Relaxed structures: Pnnm Bi2O2S(110) on Pbca ZnSb(001)

2 cells of Bi2O2S(110) on 2 of ZnSb(001), with [001] along [010]; the film is strained by +0.3% and −1.2% in the plane and +0.6% along its normal. The learned potential PET-MAD placed the film on the substrate, for up to three pairs of terminations. DFT then relaxed up to 6 Å on each side of the interface, with the rest of the substrate held and the rest of the film rigid, and the same atoms of each slab alone.

The interface (48 Bi, 48 O, 24 S, 48 Sb and 48 Zn atoms), relaxed in r2SCAN+rVV10:
216
Lattice="0 7.6915 0 -12.3881 0 0 0 0 60.48" pbc="T T F"
Sb -7.065 0.52 7.558
Sb -0.871 0.52 7.558
Sb -8.43 4.362 7.554
Sb -2.236 4.362 7.554
Zn -6.415 2.819 8.519
Zn -0.221 2.819 8.519
Zn -9.089 6.662 8.497
Zn -2.895 6.662 8.497
Sb -10.177 3.234 9.463
Sb -3.983 3.234 9.463
Sb -11.513 7.08 9.464
Sb -5.319 7.08 9.464
Zn -8.661 1.141 9.728
Zn -2.467 1.141 9.728
Zn -6.857 5.002 9.731
Zn -0.663 5.002 9.731
Zn -12.083 0.861 11.571
Zn -5.889 0.861 11.571
Zn -9.598 4.704 11.57
Zn -3.404 4.704 11.57
Sb -7.122 3.227 11.73
Sb -0.928 3.227 11.73
Sb -8.363 7.071 11.728
Sb -2.169 7.071 11.728
Sb -10.172 0.639 13.494
Sb -3.978 0.639 13.494
Sb -11.507 4.485 13.494
Sb -5.313 4.485 13.494
Zn -9.05 3.038 13.632
Zn -2.856 3.038 13.632
Zn -6.435 6.884 13.632
Zn -0.241 6.884 13.632
Zn -12.147 3.038 15.633
Zn -5.953 3.038 15.633
Zn -9.532 6.884 15.633
Zn -3.338 6.884 15.633
Sb -7.075 0.639 15.771
Sb -0.881 0.639 15.771
Sb -8.41 4.485 15.771
Sb -2.216 4.485 15.771
Sb -10.172 3.206 17.542
Sb -3.978 3.206 17.542
Sb -11.507 7.052 17.542
Sb -5.313 7.052 17.542
Zn -9.05 0.808 17.68
Zn -2.856 0.808 17.68
Zn -6.435 4.654 17.68
Zn -0.241 4.654 17.68
Zn -12.147 0.808 19.681
Zn -5.953 0.808 19.681
Zn -9.532 4.654 19.681
Zn -3.338 4.654 19.681
Sb -7.075 3.206 19.819
Sb -0.881 3.206 19.819
Sb -8.41 7.052 19.819
Sb -2.216 7.052 19.819
Sb -10.172 0.639 21.591
Sb -3.978 0.639 21.591
Sb -11.507 4.485 21.591
Sb -5.313 4.485 21.591
Zn -9.05 3.038 21.729
Zn -2.856 3.038 21.729
Zn -6.435 6.884 21.729
Zn -0.241 6.884 21.729
Zn -12.147 3.038 23.73
Zn -5.953 3.038 23.73
Zn -9.532 6.884 23.73
Zn -3.338 6.884 23.73
Sb -7.075 0.639 23.868
Sb -0.881 0.639 23.868
Sb -8.41 4.485 23.868
Sb -2.216 4.485 23.868
Sb -4.021 3.219 25.625
Sb -11.504 7 25.598
Sb -5.322 7.031 25.637
Sb -10.183 3.231 25.66
Zn -9.017 0.826 25.803
Zn -2.805 0.832 25.79
Zn -0.259 4.607 25.812
Zn -6.526 4.636 25.863
Zn -5.313 1.354 27.447
Zn -11.623 1.205 27.52
Zn -3.129 4.666 27.687
Zn -9.531 4.707 27.807
Sb -0.916 3.169 27.902
Sb -8.454 7.112 27.959
Sb -2.272 7.16 27.981
Sb -7.169 3.183 28.055
Zn -12.231 6.751 28.757
Zn -6.032 7.082 28.977
Sb -5.159 4.685 29.326
Sb -3.996 0.967 29.682
Sb -11.543 4.451 29.665
Sb -10.281 0.525 29.767
Zn -9.343 2.922 29.923
Zn -4.021 3.362 31.25
Bi -7.112 0.605 31.775
O -8.596 2.776 31.816
Bi -7.127 4.651 31.828
O -8.478 6.483 31.98
Bi -0.88 2.733 32.093
Bi -0.91 6.649 32.125
O -2.51 4.212 32.176
O -2.151 0.751 32.381
S -5.425 2.636 33.019
S -5.478 6.539 33.076
S -11.595 0.593 33.309
S -11.692 4.537 33.41
O -8.104 0.77 33.759
Bi -9.328 2.681 33.89
O -8.155 4.539 33.895
Bi -9.324 6.528 33.96
O -1.881 6.379 34.082
O -1.809 2.647 34.215
Bi -2.95 0.699 34.403
Bi -2.988 4.494 34.466
Bi -6.389 0.693 35.414
Bi -6.426 4.551 35.41
O -7.701 2.621 35.713
O -7.68 6.508 35.711
Bi -0.118 2.644 35.856
Bi -0.103 6.463 35.862
O -1.41 0.669 36.045
O -1.435 4.55 36.111
S -4.398 2.64 36.792
S -4.428 6.481 36.793
S -10.471 0.669 36.89
S -10.486 4.548 36.933
O -7.165 0.704 37.529
O -7.165 4.549 37.529
Bi -8.401 2.629 37.823
Bi -8.401 6.475 37.823
O -0.835 2.629 37.966
O -0.835 6.475 37.966
Bi -2.012 0.714 38.441
Bi -2.012 4.559 38.441
Bi -5.407 0.713 38.904
Bi -5.407 4.559 38.904
O -6.595 2.627 39.39
O -6.595 6.473 39.39
Bi -11.403 2.639 39.532
Bi -11.403 6.485 39.532
O -0.265 0.707 39.832
O -0.265 4.552 39.832
S -9.326 0.702 40.532
S -3.131 2.622 40.536
S -9.326 4.548 40.532
S -3.131 6.468 40.536
O -5.984 0.704 41.232
O -5.984 4.549 41.232
Bi -7.219 2.629 41.526
Bi -7.219 6.475 41.526
O -12.041 2.629 41.669
O -12.041 6.475 41.669
Bi -0.831 0.714 42.144
Bi -0.831 4.559 42.144
Bi -4.226 0.713 42.606
Bi -4.226 4.559 42.606
O -5.414 2.627 43.093
O -5.414 6.473 43.093
Bi -10.222 2.639 43.234
Bi -10.222 6.485 43.234
O -11.471 0.707 43.534
O -11.471 4.552 43.534
S -8.145 0.702 44.234
S -1.949 2.622 44.238
S -8.145 4.548 44.234
S -1.949 6.468 44.238
O -4.803 0.704 44.935
O -4.803 4.549 44.935
Bi -6.038 2.629 45.229
Bi -6.038 6.475 45.229
O -10.86 2.629 45.371
O -10.86 6.475 45.371
Bi -12.038 0.714 45.847
Bi -12.038 4.559 45.847
Bi -3.045 0.713 46.309
Bi -3.045 4.559 46.309
O -4.233 2.627 46.795
O -4.233 6.473 46.795
Bi -9.04 2.639 46.937
Bi -9.04 6.485 46.937
O -10.29 0.707 47.237
O -10.29 4.552 47.237
S -6.963 0.702 47.937
S -0.768 2.622 47.941
S -6.963 4.548 47.937
S -0.768 6.468 47.941
O -3.65 0.707 48.687
O -3.65 4.552 48.687
Bi -4.95 2.636 48.895
Bi -4.95 6.482 48.895
O -9.777 2.632 49.036
O -9.777 6.478 49.036
Bi -11.064 0.754 49.353
Bi -11.064 4.6 49.353
Bi -2.046 0.721 50.315
Bi -2.046 4.567 50.315
O -3.216 2.63 50.586
O -3.216 6.476 50.586
Bi -8.085 2.665 50.84
Bi -8.085 6.511 50.84
O -9.362 0.72 50.943
O -9.362 4.566 50.943
S -5.906 0.692 51.55
S -5.906 4.537 51.55
S -12.039 2.568 51.642
S -12.039 6.414 51.642
O -2.829 0.709 52.383
O -2.829 4.555 52.383
Bi -4.046 2.656 52.574
Bi -4.046 6.502 52.574
O -8.987 2.638 52.793
O -8.987 6.483 52.793
Bi -10.333 0.875 52.857
Bi -10.333 4.72 52.857

The strained slab of Pnnm Bi2O2S(110) alone (48 Bi, 48 O and 24 S atoms), relaxed in r2SCAN+rVV10:
120
Lattice="0 7.6915 0 -12.3881 0 0 0 0 34.56" pbc="T T F"
Bi -7.08 0.823 6.794
Bi -7.08 4.669 6.794
O -8.428 2.626 6.866
O -8.428 6.471 6.866
Bi -0.964 2.655 7.082
Bi -0.963 6.501 7.082
O -2.201 0.703 7.273
O -2.201 4.548 7.273
S -5.404 2.588 7.978
S -5.404 6.434 7.978
S -11.546 0.687 8.099
S -11.546 4.533 8.099
O -8.067 0.713 8.706
O -8.067 4.559 8.706
Bi -9.299 2.656 8.817
Bi -9.299 6.502 8.817
O -1.808 2.626 9.07
O -1.807 6.473 9.07
Bi -2.958 0.714 9.319
Bi -2.957 4.56 9.319
Bi -6.347 0.766 10.331
Bi -6.347 4.612 10.33
O -7.664 2.63 10.617
O -7.665 6.476 10.617
Bi -0.067 2.641 10.787
Bi -0.067 6.486 10.787
O -1.375 0.707 10.972
O -1.375 4.552 10.973
S -4.384 2.606 11.712
S -4.384 6.452 11.713
S -10.464 0.7 11.822
S -10.464 4.546 11.822
O -7.133 0.708 12.436
O -7.133 4.553 12.436
Bi -8.369 2.633 12.73
Bi -8.369 6.479 12.73
O -0.803 2.633 12.872
O -0.803 6.479 12.872
Bi -1.98 0.718 13.348
Bi -1.98 4.564 13.348
Bi -5.375 0.717 13.81
Bi -5.375 4.563 13.81
O -6.564 2.632 14.296
O -6.564 6.477 14.296
Bi -11.371 2.644 14.438
Bi -11.371 6.489 14.438
O -0.233 0.711 14.738
O -0.233 4.557 14.738
S -9.294 0.706 15.438
S -3.099 2.626 15.442
S -9.294 4.552 15.438
S -3.099 6.472 15.442
O -5.952 0.708 16.138
O -5.952 4.553 16.138
Bi -7.188 2.633 16.433
Bi -7.188 6.479 16.433
O -12.01 2.633 16.575
O -12.01 6.479 16.575
Bi -0.799 0.718 17.05
Bi -0.799 4.564 17.05
Bi -4.194 0.717 17.513
Bi -4.194 4.563 17.513
O -5.382 2.632 17.999
O -5.382 6.477 17.999
Bi -10.19 2.644 18.141
Bi -10.19 6.489 18.141
O -11.44 0.711 18.441
O -11.44 4.557 18.441
S -8.113 0.706 19.141
S -1.918 2.626 19.145
S -8.113 4.552 19.141
S -1.918 6.472 19.145
O -4.771 0.708 19.841
O -4.771 4.553 19.841
Bi -6.006 2.633 20.135
Bi -6.006 6.479 20.135
O -10.828 2.633 20.278
O -10.828 6.479 20.278
Bi -12.006 0.718 20.753
Bi -12.006 4.564 20.753
Bi -3.013 0.717 21.215
Bi -3.013 4.563 21.215
O -4.201 2.632 21.702
O -4.201 6.477 21.702
Bi -9.009 2.644 21.843
Bi -9.009 6.489 21.843
O -10.258 0.711 22.143
O -10.258 4.557 22.143
S -6.931 0.706 22.843
S -0.736 2.626 22.847
S -6.931 4.552 22.843
S -0.736 6.472 22.847
O -3.619 0.711 23.594
O -3.619 4.556 23.594
Bi -4.918 2.64 23.801
Bi -4.918 6.486 23.801
O -9.745 2.636 23.942
O -9.745 6.482 23.942
Bi -11.033 0.759 24.26
Bi -11.033 4.604 24.26
Bi -2.014 0.725 25.221
Bi -2.014 4.571 25.221
O -3.184 2.635 25.493
O -3.184 6.48 25.493
Bi -8.053 2.669 25.746
Bi -8.053 6.515 25.746
O -9.33 0.724 25.85
O -9.33 4.57 25.85
S -5.874 0.696 26.456
S -12.008 2.572 26.548
S -5.874 4.542 26.456
S -12.008 6.418 26.548
O -2.798 0.713 27.29
O -2.798 4.559 27.29
Bi -4.014 2.66 27.481
Bi -4.014 6.506 27.481
O -8.955 2.642 27.699
O -8.955 6.487 27.699
Bi -10.302 0.879 27.764
Bi -10.302 4.725 27.764
